Relaxed structures: Pt(111) on MgO(110) (rock salt structure)

The metal film is strained to fit the substrate, and the learned potential PET-MAD placed it. DFT then relaxed the substrate's upper half and the film's two nearest planes, with the rest of the film rigid.

The substrate's slab alone (42 Mg and 42 O atoms), relaxed in r2SCAN+rVV10:
84
Lattice="-5.9329 4.1952 0 -8.8994 -8.3904 0 0 0 27.4441" pbc="T T F"
O -8.902 -6.29 5.5
O -11.869 -2.095 5.5
O -8.902 -2.095 5.5
O -5.936 -2.095 5.5
O -2.969 -2.095 5.5
O -5.936 2.1 5.5
O -2.969 2.1 5.5
Mg -11.868 -4.196 5.569
Mg -8.902 -4.196 5.569
Mg -5.935 -4.196 5.569
Mg -8.902 0 5.569
Mg -5.935 0 5.569
Mg -2.969 0 5.569
Mg -0.003 0 5.569
Mg -10.384 -6.293 6.87
Mg -7.417 -6.293 6.87
O -13.351 -4.195 6.916
O -10.384 -4.195 6.916
O -7.418 -4.195 6.916
O -4.452 -4.195 6.916
Mg -10.384 -2.098 6.87
Mg -7.417 -2.098 6.87
Mg -4.451 -2.098 6.87
O -7.418 0 6.916
O -4.452 0 6.916
O -1.485 0 6.916
Mg -7.417 2.097 6.87
Mg -4.451 2.097 6.87
O -8.899 -6.293 8.44
Mg -11.866 -4.195 8.44
Mg -8.899 -4.195 8.44
Mg -5.933 -4.195 8.44
O -11.866 -2.098 8.44
O -8.899 -2.098 8.44
O -5.933 -2.098 8.44
O -2.966 -2.098 8.44
Mg -8.899 0 8.44
Mg -5.933 0 8.44
Mg -2.966 0 8.44
Mg 0 0 8.44
O -5.933 2.098 8.44
O -2.966 2.098 8.44
Mg -10.384 -6.293 9.87
Mg -7.417 -6.293 9.87
O -13.35 -4.195 9.888
O -10.384 -4.195 9.888
O -7.417 -4.195 9.888
O -4.451 -4.195 9.888
Mg -10.384 -2.098 9.87
Mg -7.417 -2.098 9.87
Mg -4.451 -2.098 9.87
O -7.417 0 9.888
O -4.451 0 9.888
O -1.484 0 9.888
Mg -7.417 2.098 9.87
Mg -4.451 2.098 9.87
O -8.901 -6.293 11.402
O -11.868 -2.098 11.402
O -8.901 -2.098 11.402
O -5.935 -2.098 11.402
O -2.968 -2.098 11.402
O -5.935 2.097 11.402
O -2.968 2.097 11.402
Mg -11.868 -4.195 11.456
Mg -8.901 -4.195 11.456
Mg -5.935 -4.195 11.456
Mg -8.901 0 11.456
Mg -5.935 0 11.456
Mg -2.968 0 11.456
Mg -0.002 0 11.456
Mg -10.385 -6.293 12.739
Mg -7.418 -6.293 12.739
Mg -10.385 -2.098 12.739
Mg -7.418 -2.098 12.739
Mg -4.452 -2.098 12.739
Mg -7.418 2.098 12.739
Mg -4.452 2.098 12.739
O -13.351 -4.195 12.82
O -10.385 -4.195 12.82
O -7.418 -4.195 12.82
O -4.452 -4.195 12.82
O -7.418 0 12.82
O -4.452 0 12.82
O -1.485 0 12.82

The strained film alone (52 Pt atoms), relaxed in r2SCAN+rVV10:
52
Lattice="-5.9329 4.1952 0 -8.8994 -8.3904 0 0 0 27.4441" pbc="T T F"
Pt -10.135 -6.208 15.108
Pt -7.397 -5.885 15.108
Pt -14.471 -4.272 15.108
Pt -11.732 -3.949 15.108
Pt -8.994 -3.626 15.108
Pt -6.256 -3.304 15.108
Pt -3.518 -2.981 15.108
Pt -10.591 -1.367 15.108
Pt -7.853 -1.045 15.108
Pt -5.115 -0.722 15.108
Pt -2.377 -0.399 15.108
Pt -6.712 1.537 15.108
Pt -3.974 1.86 15.108
Pt -8.667 -6.856 17.373
Pt -13.002 -4.92 17.373
Pt -10.264 -4.597 17.373
Pt -7.526 -4.275 17.373
Pt -4.787 -3.952 17.373
Pt -11.861 -2.338 17.373
Pt -9.123 -2.016 17.373
Pt -6.385 -1.693 17.373
Pt -3.646 -1.37 17.373
Pt -7.982 0.566 17.373
Pt -5.244 0.889 17.373
Pt -2.505 1.211 17.373
Pt -6.841 3.148 17.373
Pt -11.547 -5.565 19.607
Pt -8.809 -5.242 19.607
Pt -6.07 -4.92 19.607
Pt -13.144 -3.306 19.607
Pt -10.406 -2.983 19.607
Pt -7.668 -2.661 19.607
Pt -4.929 -2.338 19.607
Pt -2.191 -2.015 19.607
Pt -9.265 -0.402 19.607
Pt -6.527 -0.079 19.607
Pt -3.788 0.244 19.607
Pt -1.05 0.566 19.607
Pt -5.386 2.503 19.607
Pt -10.102 -6.21 21.873
Pt -7.363 -5.888 21.873
Pt -14.437 -4.274 21.873
Pt -11.699 -3.952 21.873
Pt -8.961 -3.629 21.873
Pt -6.222 -3.306 21.873
Pt -3.484 -2.983 21.873
Pt -10.558 -1.37 21.873
Pt -7.82 -1.047 21.873
Pt -5.082 -0.724 21.873
Pt -2.343 -0.402 21.873
Pt -6.679 1.535 21.873
Pt -3.941 1.857 21.873
